Relaxed point defects in InCdAlSnN4 (I-4)

Each is one defect in a periodic cell, named by the atoms that it adds and removes. Nearby atoms may have rearranged, and its site needn't be the most stable one. Unless it was free, the lattice is the bulk crystal's, which may come from another functional.

Sn in place of one Cd atom (Al8Cd7In8N32Sn9, charge +2), loosely relaxed in r2SCAN:
64
Lattice="-9.7322 0 0 0 -9.7322 0 -4.8661 -4.8661 9.5022" pbc="T T T"
N -3.446 -8.469 1.075
N -6.286 -6.113 1.076
N -8.323 -3.603 1.08
N -3.437 -3.635 1.076
N -1.413 -1.251 1.078
N -6.299 -1.217 1.076
N -8.404 -8.395 1.177
N -1.323 -6.188 1.179
Sn -2.448 -9.74 2.339
Sn -7.284 -4.846 2.341
Sn -7.282 -9.742 2.402
Sn -9.732 -7.298 2.368
Cd -4.866 -7.293 2.359
Sn -2.453 -4.846 2.401
Cd -9.734 -2.427 2.375
Cd -4.866 -2.428 2.369
N -10.83 -8.619 3.564
N -8.633 -5.973 3.561
N -8.552 -10.742 3.664
N -3.654 -10.73 3.664
N -6.036 -8.706 3.662
N -3.694 -5.884 3.662
N -10.909 -3.85 3.663
N -6.075 -3.86 3.665
Al -4.854 -9.729 4.747
Al -4.873 -4.862 4.748
In -12.157 -12.16 4.753
In -7.304 -12.163 4.755
Al -9.7 -9.726 4.756
In -7.265 -7.315 4.775
In -2.465 -7.274 4.776
Al -9.76 -4.868 4.754
N -10.74 -10.894 5.817
N -5.88 -10.912 5.816
N -8.716 -8.526 5.822
N -3.839 -8.543 5.829
N -10.75 -6.06 5.825
N -5.894 -6.043 5.831
N -8.726 -3.696 5.815
N -3.852 -3.674 5.816
Sn -9.728 -12.16 7.123
Sn -4.866 -12.159 7.109
Cd -12.157 -9.727 7.128
Cd -7.299 -9.733 7.105
Sn -9.733 -7.296 7.135
Sn -4.865 -7.295 7.123
Cd -12.166 -4.853 7.108
Cd -7.307 -4.859 7.13
N -10.999 -13.17 8.425
N -6.101 -13.176 8.418
N -13.359 -11.143 8.417
N -8.461 -11.149 8.425
N -10.982 -8.31 8.427
N -6.119 -8.319 8.412
N -13.345 -6.266 8.414
N -8.484 -6.278 8.425
In -9.731 -14.586 9.492
Al -7.291 -12.187 9.49
Al -12.165 -12.132 9.488
In -14.576 -9.695 9.461
In -9.729 -9.734 9.489
Al -12.165 -7.288 9.497
Al -7.298 -7.301 9.496
In -4.886 -4.891 9.466

Sn in place of one In atom (Al8Cd8In7N32Sn9, charge +1), loosely relaxed in r2SCAN:
64
Lattice="-9.7322 0 0 0 -9.7322 0 -4.8661 -4.8661 9.5022" pbc="T T T"
Sn -9.729 -9.732 0.002
Al -2.429 -7.306 0.014
Al -7.302 -2.428 0.014
In -4.865 0 -0.001
N -1.372 -1.201 1.05
N -8.361 -8.526 1.053
N -3.445 -8.489 1.081
N -6.298 -6.125 1.076
N -1.413 -6.117 1.076
N -8.323 -3.613 1.078
N -3.437 -3.604 1.076
N -6.289 -1.24 1.08
Sn -7.298 -9.751 2.39
Sn -2.437 -9.716 2.39
Cd -9.742 -7.283 2.39
Cd -4.867 -7.297 2.366
Sn -7.302 -4.865 2.37
Sn -2.432 -4.868 2.369
Cd -9.726 -2.448 2.389
Cd -4.867 -2.435 2.365
N -8.556 -10.752 3.671
N -3.679 -10.752 3.661
N -10.909 -8.714 3.671
N -6.054 -8.714 3.661
N -8.549 -5.884 3.664
N -3.683 -5.884 3.658
N -10.916 -3.849 3.663
N -6.048 -3.85 3.657
Al -4.866 -9.734 4.748
In -2.434 -7.295 4.748
Al -9.731 -4.867 4.75
Al -4.864 -4.867 4.738
In -12.159 -2.433 4.749
In -7.299 -2.439 4.746
Al -9.731 -9.734 4.76
In -7.304 -7.3 4.75
N -10.751 -10.916 5.839
N -5.887 -10.921 5.835
N -8.718 -8.545 5.838
N -3.85 -8.542 5.834
N -10.752 -6.05 5.835
N -5.885 -6.043 5.825
N -8.717 -3.679 5.833
N -3.85 -3.685 5.825
Sn -9.734 -12.166 7.129
Sn -4.85 -12.161 7.109
Cd -12.164 -9.731 7.124
Cd -7.304 -9.732 7.124
Sn -9.733 -7.298 7.129
Sn -4.885 -7.304 7.108
Cd -12.151 -4.856 7.103
Cd -7.316 -4.874 7.102
N -10.986 -13.188 8.42
N -6.067 -13.231 8.446
N -13.354 -11.152 8.415
N -8.468 -11.164 8.421
N -10.997 -8.301 8.42
N -6.11 -8.313 8.415
N -8.479 -6.278 8.419
N -13.397 -6.236 8.445
Al -12.168 -12.167 9.483
In -9.732 -9.732 9.498
In -4.865 -9.732 9.498
Al -7.293 -7.299 9.483

In in place of one N atom (Al8Cd8In9N31Sn8, charge +2), relaxed in r2SCAN:
64
Lattice="-9.7322 0 0 0 -9.7322 0 -4.8661 -4.8661 9.5022" pbc="T T T"
Al -2.478 -7.364 0.032
In -4.988 -4.827 0.025
Al -7.343 -2.385 0.002
Al -2.464 -2.381 0.019
In -9.628 -4.85 0.099
N -3.528 -8.53 1.041
N -1.447 -6.106 1.039
N -3.472 -3.621 1.048
N -8.377 -8.462 1.063
N -6.35 -6.118 1.096
N -6.307 -1.244 1.08
N -1.43 -1.205 1.088
N -8.334 -3.512 1.156
Sn -7.304 -9.683 2.286
Sn -2.499 -9.716 2.331
Cd -4.833 -7.253 2.292
Sn -2.445 -4.851 2.346
Sn -7.305 -4.802 2.339
Cd -4.877 -2.419 2.335
Cd -9.749 -7.28 2.371
Cd -9.792 -2.39 2.379
N -3.663 -10.78 3.637
N -10.999 -8.67 3.622
N -5.997 -8.735 3.593
N -8.57 -5.823 3.631
N -3.696 -5.849 3.646
N -6.027 -3.863 3.649
N -10.917 -3.839 3.644
N -8.52 -10.588 3.82
In -7.02 -6.879 4.599
Al -10.065 -9.843 4.651
Al -4.762 -9.739 4.699
In -2.469 -2.477 4.729
In -2.457 -7.242 4.761
Al -9.771 -4.865 4.76
Al -4.788 -4.781 4.757
In -7.3 -2.57 4.759
In -7.46 -9.315 5.394
N -5.928 -10.886 5.771
N -3.87 -8.525 5.808
N -10.758 -6.048 5.834
N -8.751 -3.687 5.839
N -10.845 -10.96 5.854
N -5.764 -5.875 5.918
N -3.851 -3.612 5.861
Sn -9.782 -7.512 7.017
Sn -9.794 -12.195 7.124
Sn -4.901 -12.141 7.142
Cd -12.215 -9.705 7.141
Sn -4.859 -7.284 7.126
Cd -12.175 -4.879 7.111
Cd -7.373 -4.895 7.179
Cd -7.185 -9.825 7.947
N -11.029 -13.187 8.421
N -6.169 -13.166 8.401
N -13.38 -11.131 8.427
N -8.547 -6.374 8.358
N -13.37 -6.25 8.416
N -8.617 -11.224 8.511
N -11.091 -8.313 8.47
N -6.003 -8.217 8.564
In -9.779 -4.927 9.408
Al -12.2 -12.166 9.489
In -4.9 -4.85 9.46

In in place of one N atom (Al8Cd8In9N31Sn8, charge +4), loosely relaxed in r2SCAN:
64
Lattice="-9.7322 0 0 0 -9.7322 0 -4.8661 -4.8661 9.5022" pbc="T T T"
In -4.937 -4.86 0.026
Al -2.429 -2.39 0.047
Al -2.479 -7.359 0.056
In -9.62 -4.852 0.082
N -1.444 -6.086 1.032
N -8.35 -8.465 1.063
N -3.555 -8.489 1.099
N -6.323 -6.126 1.09
N -3.461 -3.624 1.051
N -8.286 -3.51 1.083
N -6.267 -1.235 1.077
N -1.422 -1.206 1.119
Sn -7.311 -9.707 2.283
Sn -2.543 -9.734 2.336
Cd -9.763 -7.297 2.333
Sn -7.284 -4.786 2.299
Cd -9.787 -2.472 2.329
Cd -4.868 -2.434 2.339
Cd -4.869 -7.245 2.365
Sn -2.451 -4.863 2.357
N -10.99 -8.703 3.603
N -8.604 -5.796 3.561
N -6.022 -3.879 3.65
N -3.737 -10.745 3.668
N -3.678 -5.871 3.682
N -10.95 -3.831 3.668
N -8.51 -10.678 3.758
N -6.186 -8.703 3.777
Al -10.126 -10.04 4.45
In -7.063 -6.781 4.544
Al -9.763 -4.854 4.73
In -2.527 -2.469 4.732
Al -4.835 -9.72 4.766
In -2.45 -7.298 4.751
Al -4.797 -4.802 4.764
In -7.282 -2.586 4.763
In -7.677 -9.372 5.406
N -10.83 -10.953 5.837
N -6.012 -10.837 5.843
N -3.872 -8.527 5.827
N -10.698 -6.113 5.801
N -8.743 -3.705 5.829
N -5.796 -5.92 5.917
N -3.89 -3.612 5.875
Sn -9.776 -12.197 7.102
Cd -12.195 -9.709 7.12
Sn -9.696 -7.284 7.149
Sn -4.832 -7.274 7.14
Cd -12.17 -4.868 7.088
Sn -4.91 -12.13 7.173
Cd -7.318 -4.828 7.178
Cd -7.142 -9.869 7.941
N -11.025 -13.186 8.384
N -6.148 -13.162 8.45
N -13.356 -11.118 8.416
N -10.973 -8.309 8.385
N -8.467 -6.275 8.429
N -13.332 -6.239 8.401
N -8.603 -11.242 8.494
N -6.012 -8.22 8.531
Al -12.185 -12.168 9.477
Al -12.149 -7.238 9.46
In -4.881 -4.863 9.481
In -9.777 -4.847 9.453

In in place of one N atom (Al8Cd8In9N31Sn8, charge -2), loosely relaxed in r2SCAN:
64
Lattice="-9.7322 0 0 0 -9.7322 0 -4.8661 -4.8661 9.5022" pbc="T T T"
In -0.02 -9.703 0.019
Al -7.31 -7.268 0.008
Al -2.427 -7.347 0.033
In -9.678 -4.876 0.029
Al -7.369 -2.368 0.024
Al -2.471 -2.386 0.013
In -4.938 -9.621 0.099
N -8.327 -8.45 1.091
N -3.444 -8.452 1.117
N -6.295 -6.069 1.058
N -1.395 -6.139 1.064
N -8.324 -3.593 1.057
N -3.464 -3.616 1.06
N -6.345 -1.206 1.09
N -1.437 -1.222 1.073
Cd -4.841 -7.215 2.319
Sn -2.445 -4.894 2.325
Sn -7.278 -4.787 2.338
Cd -9.822 -2.529 2.256
Cd -4.898 -2.405 2.312
Sn -7.336 -9.702 2.408
Sn -2.482 -9.735 2.362
Cd -9.711 -7.295 2.439
N -8.586 -10.931 3.505
N -5.922 -8.73 3.535
N -3.705 -10.776 3.647
N -8.538 -5.782 3.606
N -10.932 -3.896 3.621
N -10.919 -8.77 3.664
N -3.659 -5.877 3.667
N -6.012 -3.83 3.661
Al -9.947 -10.14 4.516
In -7.048 -7.068 4.612
Al -4.851 -9.722 4.722
Al -9.732 -4.85 4.741
Al -4.807 -4.819 4.735
In -2.524 -2.537 4.659
In -7.292 -12.162 4.754
In -12.131 -7.298 4.775
N -10.909 -11.088 5.787
N -5.823 -10.947 5.813
In -8.473 -8.743 5.847
N -3.861 -8.535 5.823
N -10.785 -5.974 5.845
N -8.713 -3.678 5.832
N -3.824 -3.698 5.839
N -5.76 -5.907 5.879
Sn -9.754 -12.173 7.111
Sn -4.811 -12.198 7.119
Cd -12.124 -9.698 7.092
Sn -4.887 -7.289 7.121
Cd -7.321 -4.89 7.143
Cd -12.184 -4.854 7.163
Sn -9.795 -7.134 7.308
Cd -6.997 -10.042 7.499
N -6.115 -13.161 8.407
N -11.015 -13.145 8.43
N -13.328 -11.131 8.401
N -13.397 -6.247 8.429
N -8.54 -11.232 8.506
N -11.099 -8.257 8.492
N -6.101 -8.275 8.481
N -8.523 -6.115 8.594
In -9.766 -9.681 9.435

In in place of one N atom (Al8Cd8In9N31Sn8, charge +3, atomic moments summing to 0.7 μB), loosely relaxed in r2SCAN:
64
Lattice="-9.7322 0 0 0 -9.7322 0 -4.8661 -4.8661 9.5022" pbc="T T T"
In -4.95 -4.83 0.016
Al -2.444 -2.375 0.048
Al -2.478 -7.347 0.057
In -9.632 -4.856 0.079
N -1.441 -6.091 1.047
N -8.359 -8.451 1.06
N -3.543 -8.483 1.1
N -6.326 -6.117 1.084
N -3.465 -3.616 1.06
N -8.29 -3.525 1.086
N -6.276 -1.233 1.077
N -1.419 -1.199 1.115
Sn -7.313 -9.697 2.271
Sn -2.524 -9.721 2.338
Sn -7.297 -4.803 2.31
Cd -9.787 -2.468 2.316
Cd -4.875 -2.431 2.343
Cd -9.763 -7.293 2.35
Cd -4.873 -7.243 2.354
Sn -2.455 -4.86 2.358
N -10.982 -8.698 3.622
N -8.606 -5.804 3.593
N -6.018 -3.901 3.643
N -3.711 -10.752 3.656
N -8.517 -10.698 3.718
N -6.149 -8.713 3.74
N -3.684 -5.878 3.673
N -10.946 -3.823 3.654
Al -10.094 -10.021 4.472
In -7.108 -6.848 4.599
Al -9.782 -4.845 4.742
In -2.518 -2.477 4.739
Al -4.807 -9.729 4.751
In -2.443 -7.278 4.772
Al -4.8 -4.823 4.766
In -7.277 -2.613 4.756
In -7.625 -9.424 5.367
N -10.827 -10.953 5.834
N -5.955 -10.886 5.801
N -3.87 -8.528 5.828
N -10.752 -6.049 5.82
N -8.747 -3.698 5.837
N -5.808 -5.935 5.917
N -3.883 -3.634 5.87
Sn -9.774 -12.185 7.116
Cd -12.178 -9.692 7.129
Sn -9.671 -7.306 7.084
Sn -4.839 -7.282 7.147
Cd -12.174 -4.863 7.106
Sn -4.898 -12.139 7.161
Cd -7.334 -4.843 7.193
Cd -7.156 -9.846 7.897
N -11.025 -13.174 8.399
N -6.153 -13.152 8.441
N -13.357 -11.114 8.41
N -10.985 -8.278 8.391
N -8.493 -6.263 8.449
N -13.347 -6.239 8.415
N -8.606 -11.227 8.514
N -6.017 -8.212 8.552
In -4.89 -14.583 9.477
Al -12.188 -12.155 9.477
Al -12.155 -7.242 9.466
In -9.776 -4.85 9.453

In in place of one N atom (Al8Cd8In9N31Sn8, charge +1, atomic moments summing to 0.6 μB), relaxed in r2SCAN:
64
Lattice="-9.7322 0 0 0 -9.7322 0 -4.8661 -4.8661 9.5022" pbc="T T T"
Al -2.476 -7.368 0.046
In -4.981 -4.831 0.026
Al -2.457 -2.383 0.018
In -9.634 -4.853 0.1
N -1.443 -6.114 1.05
N -3.466 -3.618 1.049
N -8.369 -8.465 1.065
N -3.528 -8.531 1.052
N -6.35 -6.116 1.093
N -8.325 -3.503 1.134
N -6.302 -1.247 1.07
N -1.426 -1.21 1.09
Sn -7.292 -9.687 2.29
Sn -2.499 -9.722 2.334
Cd -4.847 -7.255 2.309
Sn -2.444 -4.853 2.346
Sn -7.299 -4.789 2.332
Cd -4.873 -2.415 2.336
Cd -9.735 -7.279 2.383
Cd -9.782 -2.403 2.373
N -3.66 -10.783 3.646
N -5.982 -8.752 3.584
N -10.996 -8.672 3.626
N -8.587 -5.778 3.605
N -3.691 -5.849 3.649
N -6.02 -3.853 3.649
N -10.927 -3.831 3.646
N -8.528 -10.604 3.798
Al -10.078 -9.877 4.63
In -7.082 -6.878 4.621
Al -4.774 -9.738 4.699
In -2.48 -2.482 4.734
In -2.456 -7.244 4.764
Al -9.772 -4.85 4.754
Al -4.793 -4.785 4.755
In -7.295 -2.555 4.765
In -7.528 -9.306 5.407
N -5.924 -10.88 5.778
N -3.869 -8.527 5.81
N -10.743 -6.054 5.826
N -8.751 -3.681 5.841
N -10.853 -10.968 5.858
N -5.768 -5.874 5.911
N -3.852 -3.622 5.865
Sn -9.752 -7.505 7.015
Sn -9.786 -12.187 7.134
Sn -4.905 -12.139 7.141
Cd -12.215 -9.705 7.144
Sn -4.865 -7.283 7.121
Cd -12.166 -4.882 7.103
Cd -7.365 -4.887 7.175
Cd -7.2 -9.83 7.918
N -11.031 -13.188 8.42
N -6.165 -13.167 8.413
N -13.379 -11.133 8.429
N -8.536 -6.365 8.366
N -13.366 -6.248 8.405
N -8.619 -11.239 8.541
N -11.074 -8.309 8.457
N -6.003 -8.222 8.562
In -9.775 -4.918 9.413
Al -12.199 -12.166 9.491
Al -12.2 -7.248 9.487
In -4.894 -4.853 9.464

In in place of one N atom (Al8Cd8In9N31Sn8, charge -1, atomic moments summing to 0.6 μB), loosely relaxed in r2SCAN:
64
Lattice="-9.7322 0 0 0 -9.7322 0 -4.8661 -4.8661 9.5022" pbc="T T T"
In -0.021 -9.704 0.018
Al -7.313 -7.271 0.012
Al -2.426 -7.343 0.019
Al -7.375 -2.369 0.043
Al -2.46 -2.4 0.011
In -4.936 -9.652 0.053
In -9.667 -4.877 0.054
N -8.33 -8.454 1.096
N -3.463 -8.465 1.071
N -6.306 -6.07 1.068
N -1.401 -6.139 1.066
N -8.339 -3.573 1.093
N -3.458 -3.616 1.066
N -6.331 -1.212 1.094
N -1.438 -1.224 1.077
Sn -2.521 -9.742 2.334
Cd -4.82 -7.212 2.286
Sn -2.436 -4.885 2.333
Sn -7.282 -4.781 2.348
Cd -9.814 -2.498 2.293
Cd -4.893 -2.414 2.323
Sn -7.315 -9.694 2.398
Cd -9.711 -7.29 2.437
N -5.883 -8.734 3.516
N -8.574 -10.865 3.563
N -10.973 -8.751 3.619
N -8.532 -5.791 3.616
N -10.925 -3.883 3.635
N -3.689 -10.792 3.658
N -3.664 -5.874 3.659
N -6.013 -3.829 3.668
Al -10.015 -10.096 4.463
In -7.002 -7.083 4.544
Al -4.838 -9.733 4.727
Al -9.727 -4.854 4.749
Al -4.809 -4.824 4.74
In -2.509 -2.534 4.691
In -7.284 -12.166 4.768
In -12.147 -7.29 4.771
N -10.872 -11.045 5.796
N -5.825 -10.945 5.819
In -8.463 -8.733 5.807
N -3.855 -8.539 5.828
N -10.787 -5.984 5.845
N -8.713 -3.674 5.833
N -3.826 -3.7 5.845
N -5.773 -5.938 5.869
Sn -9.744 -12.171 7.119
Sn -4.823 -12.198 7.125
Cd -12.145 -9.71 7.11
Sn -4.869 -7.291 7.133
Cd -7.328 -4.901 7.132
Cd -12.183 -4.85 7.161
Sn -9.859 -7.181 7.31
Cd -7.001 -9.983 7.491
N -6.122 -13.176 8.402
N -11.016 -13.142 8.426
N -13.341 -11.135 8.412
N -13.386 -6.241 8.434
N -8.53 -11.213 8.491
N -11.119 -8.286 8.526
N -6.061 -8.272 8.509
N -8.528 -6.172 8.547
In -9.759 -9.695 9.457

In in place of one Cd atom (Al8Cd7In9N32Sn8, charge +1), loosely relaxed in r2SCAN:
64
Lattice="-9.7322 0 0 0 -9.7322 0 -4.8661 -4.8661 9.5022" pbc="T T T"
N -3.444 -8.474 1.078
N -8.37 -8.427 1.136
N -1.362 -6.158 1.135
N -6.288 -6.11 1.078
N -8.318 -3.605 1.079
N -3.443 -3.626 1.077
N -6.291 -1.227 1.076
N -1.416 -1.248 1.078
Sn -7.292 -9.73 2.383
Sn -2.436 -9.733 2.359
In -9.731 -7.293 2.368
Cd -4.866 -7.293 2.362
Sn -7.298 -4.856 2.359
Sn -2.441 -4.859 2.383
Cd -9.733 -2.427 2.372
Cd -4.866 -2.428 2.368
N -10.862 -8.654 3.604
N -8.599 -5.935 3.606
N -8.55 -10.74 3.662
N -3.667 -10.738 3.663
N -6.04 -8.709 3.662
N -3.69 -5.881 3.662
N -6.064 -3.853 3.663
N -10.913 -3.85 3.661
Al -9.717 -9.722 4.746
Al -4.858 -9.729 4.746
Al -9.743 -4.869 4.746
Al -4.87 -4.862 4.746
In -12.159 -12.162 4.751
In -7.303 -12.16 4.751
In -7.28 -7.302 4.756
In -2.448 -7.288 4.757
N -10.741 -10.899 5.82
N -5.881 -10.911 5.822
N -8.716 -8.531 5.822
N -3.844 -8.542 5.828
N -10.75 -6.054 5.824
N -5.888 -6.044 5.829
N -8.724 -3.688 5.82
N -3.853 -3.675 5.822
Sn -9.731 -12.16 7.122
Sn -4.866 -12.16 7.116
Cd -12.161 -9.728 7.124
Cd -7.301 -9.73 7.11
Sn -9.732 -7.294 7.128
Sn -4.866 -7.295 7.122
Cd -12.164 -4.856 7.112
Cd -7.303 -4.858 7.126
N -10.993 -13.171 8.422
N -6.106 -13.178 8.419
N -13.355 -11.143 8.418
N -8.469 -11.149 8.421
N -10.982 -8.309 8.42
N -6.117 -8.317 8.414
N -13.346 -6.272 8.413
N -8.481 -6.279 8.42
In -9.729 -14.588 9.493
Al -7.291 -12.172 9.497
Al -12.169 -12.149 9.498
In -9.731 -9.732 9.491
In -4.857 -9.712 9.485
Al -12.163 -7.29 9.498
Al -7.298 -7.3 9.498
In -4.872 -4.877 9.485

In in place of one Sn atom (Al8Cd8In9N32Sn7, charge -1), loosely relaxed in r2SCAN:
64
Lattice="-9.7322 0 0 0 -9.7322 0 -4.8661 -4.8661 9.5022" pbc="T T T"
In -0.001 -9.731 -0.001
Al -7.296 -7.299 0.002
Al -2.431 -7.3 0.001
Al -7.3 -2.448 0.003
Al -2.429 -2.419 0.002
N -8.317 -8.479 1.084
N -3.446 -8.474 1.089
N -6.287 -6.119 1.088
N -1.415 -6.115 1.083
N -8.33 -3.617 1.094
N -3.441 -3.617 1.082
N -6.292 -1.245 1.081
N -1.404 -1.245 1.093
Sn -7.299 -9.733 2.375
Sn -2.432 -9.732 2.373
Cd -9.732 -7.297 2.386
Cd -4.866 -7.297 2.371
Sn -7.299 -4.865 2.374
Sn -2.433 -4.865 2.377
Cd -9.733 -2.431 2.371
Cd -4.866 -2.431 2.357
N -8.547 -10.762 3.655
N -3.685 -10.75 3.664
N -10.915 -8.724 3.666
N -6.041 -8.718 3.658
N -8.546 -5.874 3.667
N -3.691 -5.879 3.659
N -10.915 -3.835 3.655
N -6.045 -3.846 3.664
In -7.297 -12.162 4.75
Al -9.715 -9.734 4.747
Al -4.865 -9.731 4.748
Al -9.745 -4.864 4.747
Al -4.863 -4.866 4.748
In -2.433 -2.434 4.75
In -12.149 -7.288 4.759
In -7.312 -7.308 4.761
N -10.749 -10.919 5.829
N -5.879 -10.913 5.833
N -8.689 -8.577 5.784
N -3.853 -8.545 5.826
N -10.778 -6.015 5.784
N -5.88 -6.047 5.827
N -8.717 -3.675 5.828
N -3.854 -3.679 5.834
Sn -9.732 -12.164 7.128
Sn -4.867 -12.163 7.126
Cd -12.148 -9.71 7.13
Cd -7.32 -9.712 7.114
In -9.733 -7.298 7.125
Sn -4.866 -7.298 7.124
Cd -12.145 -4.882 7.115
Cd -7.317 -4.885 7.13
N -10.981 -13.18 8.424
N -6.116 -13.178 8.417
N -13.345 -11.152 8.416
N -8.48 -11.15 8.423
N -6.111 -8.316 8.422
N -13.351 -6.281 8.422
N -11.016 -8.344 8.465
N -8.448 -6.254 8.464
In -14.594 -9.733 9.5
In -9.741 -9.717 9.489
In -9.72 -4.881 9.49

Al in place of one Sn atom (Al17Cd16In16N64Sn15, charge -1), relaxed in r2SCAN:
128
Lattice="0 -9.7322 -9.5022 -9.7322 0 -9.5022 9.7322 0 -9.5022" pbc="T T T"
Sn -2.43 -9.722 -26.119
Sn 2.431 -9.726 -26.114
Cd 0 -7.299 -26.125
N -1.178 -8.714 -24.832
Al 4.859 -9.727 -23.751
Al 0.003 -9.694 -23.705
In -2.362 -7.284 -23.685
In 2.361 -7.314 -23.684
Al -0.004 -4.903 -23.706
N -3.849 -8.544 -22.678
N 0.909 -8.476 -22.578
N -0.91 -6.122 -22.58
Cd -2.391 -9.681 -21.363
Cd 2.38 -9.69 -21.405
Sn -4.86 -7.299 -21.383
Al -0.001 -7.299 -21.377
Sn 4.86 -7.299 -21.382
Cd -2.381 -4.909 -21.404
Cd 2.391 -4.918 -21.362
Sn 0.001 -2.439 -21.374
N -1.184 -8.211 -20.182
N 1.183 -6.387 -20.182
N -6.117 -8.314 -20.088
N 3.619 -8.321 -20.091
N -3.62 -6.277 -20.09
N -1.249 -3.45 -20.083
In -0.016 -9.661 -19.078
Al 2.396 -7.294 -19.05
In 0.014 -4.937 -19.079
In 4.862 -9.729 -19.007
Al -7.298 -7.301 -19.001
Al -2.397 -7.304 -19.05
Al 7.296 -7.296 -19.001
In -4.863 -4.869 -19.007
Al -2.427 -2.435 -19
Al 2.427 -2.439 -19.004
In 0 -0.002 -19.003
N -8.313 -8.487 -17.921
N -3.434 -8.479 -17.942
N 1.416 -8.481 -17.929
N 6.284 -8.483 -17.921
N -6.283 -6.117 -17.921
N -1.416 -6.118 -17.929
N 3.434 -6.122 -17.943
N -3.447 -3.618 -17.922
N 1.402 -3.637 -17.944
N -1.418 -1.243 -17.917
Sn 2.422 -9.728 -16.638
Cd -4.867 -7.309 -16.628
Cd 0 -7.299 -16.641
Cd 4.868 -7.291 -16.628
Sn -7.302 -4.877 -16.617
Sn -2.422 -4.87 -16.638
Sn 2.427 -4.867 -16.642
Sn 7.3 -4.871 -16.613
Cd 0.01 -2.435 -16.636
N -6.066 -8.7 -15.314
N -1.184 -8.717 -15.337
N 3.679 -8.717 -15.341
N -8.555 -5.883 -15.329
N -3.68 -5.88 -15.341
N 1.183 -5.88 -15.337
N 6.065 -5.897 -15.314
N -6.047 -3.851 -15.337
N -1.179 -3.85 -15.338
N 3.684 -3.857 -15.34
N -3.686 -1.014 -15.336
N 1.173 -0.999 -15.314
Al 4.868 -9.726 -14.253
In -2.436 -7.299 -14.256
In 2.434 -7.299 -14.257
Al -4.869 -4.872 -14.253
Al 0.002 -4.864 -14.252
In -2.431 -2.43 -14.255
In 2.433 -2.43 -14.254
In 7.298 -2.437 -14.254
Al 4.872 -4.871 -14.249
N -3.847 -8.548 -13.171
N 1.013 -8.546 -13.173
N -5.883 -6.055 -13.176
N -1.013 -6.052 -13.174
N 3.847 -6.052 -13.172
N -8.709 -3.675 -13.167
N -3.852 -3.682 -13.175
N 1.016 -3.68 -13.17
N 5.887 -3.687 -13.163
N -5.88 -1.185 -13.175
N -1.023 -1.192 -13.168
N 3.845 -1.18 -13.163
Sn 0 -7.299 -11.876
Cd -2.434 -4.865 -11.882
Cd 2.435 -4.866 -11.879
Sn -4.866 -2.433 -11.879
Sn -0.001 -2.427 -11.872
Sn 4.866 -2.433 -11.874
N -1.252 -8.312 -10.582
N -3.616 -6.282 -10.586
N 1.25 -6.286 -10.582
N -6.124 -3.452 -10.592
N -1.253 -3.451 -10.584
N 3.613 -3.447 -10.58
N -8.48 -1.413 -10.585
N -3.61 -1.412 -10.593
N 1.248 -1.415 -10.581
N 6.119 -1.418 -10.581
In -4.87 -4.865 -9.504
In -0.001 -4.864 -9.501
Al -2.428 -2.425 -9.501
Al 2.426 -2.43 -9.498
In -4.864 -0.001 -9.504
N -1.418 -6.112 -8.418
N -3.442 -3.618 -8.416
N 1.419 -3.624 -8.415
N -6.291 -1.248 -8.415
N -1.401 -1.23 -8.44
N 3.447 -1.248 -8.42
Cd -4.866 -2.433 -7.129
Cd -0.008 -2.432 -7.133
Cd 4.866 -2.433 -7.131
Sn -2.428 0.001 -7.139
N -1.174 -3.865 -5.814
N -3.685 -1.008 -5.836
N 1.178 -1.014 -5.834
In 2.429 -2.437 -4.752
Al -0.003 -0.001 -4.75
N -1.016 -1.187 -3.668
Cd -2.434 -0.002 -2.377
Cd 2.434 -0.001 -2.38
